Relaxed structures from a DFT study of PF adsorbed on Si-terminated CoSi2(111)

They can include metastable forms and reference structures, such as a clean host or a free molecule. Learned potentials proposed many of the starting structures, and made any amorphous part.

A slab (Co36FPSi72), relaxed in rev-vdW-DF2 with the first 54 atoms held:
110
Lattice="11.3475 0 0 -5.6737 9.8272 0 0 0 27.5" pbc="T T F"
Si 0 2.184 6
Si 3.783 2.184 6
Si 7.565 2.184 6
Si -1.891 5.46 6
Si 1.891 5.46 6
Si 5.674 5.46 6
Si -3.782 8.735 6
Si 0 8.735 6
Si 3.783 8.735 6
Co 1.891 1.092 6.772
Co 5.674 1.092 6.772
Co 9.456 1.092 6.772
Co 0 4.368 6.772
Co 3.783 4.368 6.772
Co 7.565 4.368 6.772
Co -1.891 7.643 6.772
Co 1.891 7.643 6.772
Co 5.674 7.643 6.772
Si 0 0 7.544
Si 3.783 0 7.544
Si 7.565 0 7.544
Si -1.891 3.276 7.544
Si 1.891 3.276 7.544
Si 5.674 3.276 7.544
Si -3.783 6.552 7.544
Si 0 6.552 7.544
Si 3.783 6.552 7.544
Si 1.891 1.092 9.088
Si 5.674 1.092 9.088
Si 9.456 1.092 9.088
Si 0 4.368 9.088
Si 3.783 4.368 9.088
Si 7.565 4.368 9.088
Si -1.891 7.643 9.088
Si 1.891 7.643 9.088
Si 5.674 7.643 9.088
Co 0 0 9.861
Co 3.783 0 9.861
Co 7.565 0 9.861
Co -1.891 3.276 9.861
Co 1.891 3.276 9.861
Co 5.674 3.276 9.861
Co -3.783 6.552 9.861
Co 0 6.552 9.861
Co 3.783 6.552 9.861
Si 0 2.184 10.633
Si 3.783 2.184 10.633
Si 7.565 2.184 10.633
Si -1.891 5.46 10.633
Si 1.891 5.46 10.633
Si 5.674 5.46 10.633
Si -3.782 8.735 10.633
Si 0 8.735 10.633
Si 3.783 8.735 10.633
Si -1.859 3.258 12.194
Si 1.92 3.258 12.192
Si 5.7 3.257 12.187
Si -3.753 6.536 12.194
Si 0.023 6.532 12.186
Si 3.806 6.532 12.188
Si -5.645 9.813 12.195
Si -1.867 9.807 12.187
Si 1.915 9.807 12.194
Co 0.031 2.171 12.944
Co 3.807 2.163 12.942
Co 7.591 2.169 12.937
Co -1.865 5.439 12.938
Co 1.909 5.443 12.942
Co 5.694 5.442 12.936
Co -3.76 8.725 12.938
Co 0.02 8.717 12.944
Co 3.808 8.718 12.937
Si 1.915 1.079 13.73
Si 5.695 1.08 13.7
Si 9.48 1.081 13.712
Si 0.02 4.358 13.732
Si 3.801 4.354 13.704
Si 7.587 4.357 13.71
Si -1.877 7.627 13.719
Si 1.911 7.63 13.699
Si 5.698 7.632 13.709
Si 3.799 2.191 15.247
Si 1.924 5.435 15.247
Si 5.687 5.444 15.247
Si 0.005 8.715 15.246
Si 3.805 8.723 15.25
Si 0.034 2.181 15.26
Si 7.586 2.173 15.251
Si -1.866 5.457 15.253
Si -3.753 8.725 15.254
Co 1.921 1.075 16.049
Co 5.681 1.072 15.998
Co 9.487 1.088 16.014
Co 3.8 4.357 16.014
Co 7.591 4.354 16.015
Co 1.897 7.628 15.998
Co 5.694 7.642 16.014
Co 0.017 4.369 16.051
Co -1.895 7.62 16.059
Si 7.596 0.002 16.643
Si -1.88 3.262 16.697
Si 1.903 3.268 16.705
Si 5.695 3.269 16.683
Si 7.537 6.519 16.654
Si 3.801 6.551 16.684
Si -5.667 9.821 16.701
Si 3.788 0.026 16.76
Si 0.039 6.518 16.758
P -1.1 8.085 18.158
F -2.164 7.469 19.233

A slab (Co36FPSi72), relaxed in rev-vdW-DF2 with the first 54 atoms held:
110
Lattice="11.3475 0 0 -5.6737 9.8272 0 0 0 27.5" pbc="T T F"
Si 0 2.184 6
Si 3.783 2.184 6
Si 7.565 2.184 6
Si -1.891 5.46 6
Si 1.891 5.46 6
Si 5.674 5.46 6
Si -3.782 8.735 6
Si 0 8.735 6
Si 3.783 8.735 6
Co 1.891 1.092 6.772
Co 5.674 1.092 6.772
Co 9.456 1.092 6.772
Co 0 4.368 6.772
Co 3.783 4.368 6.772
Co 7.565 4.368 6.772
Co -1.891 7.643 6.772
Co 1.891 7.643 6.772
Co 5.674 7.643 6.772
Si 0 0 7.544
Si 3.783 0 7.544
Si 7.565 0 7.544
Si -1.891 3.276 7.544
Si 1.891 3.276 7.544
Si 5.674 3.276 7.544
Si -3.783 6.552 7.544
Si 0 6.552 7.544
Si 3.783 6.552 7.544
Si 1.891 1.092 9.088
Si 5.674 1.092 9.088
Si 9.456 1.092 9.088
Si 0 4.368 9.088
Si 3.783 4.368 9.088
Si 7.565 4.368 9.088
Si -1.891 7.643 9.088
Si 1.891 7.643 9.088
Si 5.674 7.643 9.088
Co 0 0 9.861
Co 3.783 0 9.861
Co 7.565 0 9.861
Co -1.891 3.276 9.861
Co 1.891 3.276 9.861
Co 5.674 3.276 9.861
Co -3.783 6.552 9.861
Co 0 6.552 9.861
Co 3.783 6.552 9.861
Si 0 2.184 10.633
Si 3.783 2.184 10.633
Si 7.565 2.184 10.633
Si -1.891 5.46 10.633
Si 1.891 5.46 10.633
Si 5.674 5.46 10.633
Si -3.782 8.735 10.633
Si 0 8.735 10.633
Si 3.783 8.735 10.633
Si -1.864 3.257 12.187
Si 1.924 3.257 12.194
Si 5.703 3.257 12.192
Si -3.759 6.532 12.188
Si 0.03 6.535 12.194
Si 3.806 6.531 12.186
Si -5.649 9.807 12.194
Si -1.862 9.813 12.194
Si 1.916 9.807 12.187
Co 0.027 2.169 12.937
Co 3.814 2.171 12.943
Co 7.59 2.163 12.942
Co -1.871 5.441 12.936
Co 1.919 5.438 12.937
Co 5.693 5.443 12.942
Co -3.756 8.718 12.937
Co 0.023 8.724 12.938
Co 3.803 8.716 12.944
Si 1.916 1.081 13.711
Si 5.698 1.079 13.729
Si 9.478 1.079 13.7
Si 0.023 4.357 13.709
Si 3.803 4.358 13.731
Si 7.585 4.354 13.703
Si -1.866 7.632 13.709
Si 1.907 7.626 13.719
Si 5.695 7.63 13.699
Si 7.584 2.19 15.247
Si -1.876 5.442 15.247
Si 5.709 5.434 15.248
Si -3.758 8.722 15.25
Si 3.79 8.714 15.246
Si 0.023 2.172 15.251
Si 3.818 2.179 15.26
Si 1.919 5.455 15.252
Si 0.032 8.724 15.253
Co 1.925 1.086 16.013
Co 5.705 1.075 16.048
Co 9.466 1.071 15.998
Co 0.029 4.353 16.015
Co 3.802 4.367 16.05
Co 7.585 4.356 16.014
Co -1.869 7.641 16.014
Co 5.681 7.627 15.998
Co 1.89 7.619 16.058
Si 0.034 0.001 16.642
Si -1.867 3.267 16.683
Si 1.905 3.261 16.697
Si 5.688 3.267 16.705
Si -0.026 6.517 16.653
Si -3.761 6.55 16.684
Si -1.882 9.82 16.701
Si 7.572 0.025 16.758
Si 3.823 6.516 16.757
P 2.684 8.086 18.158
F 1.614 7.47 19.228
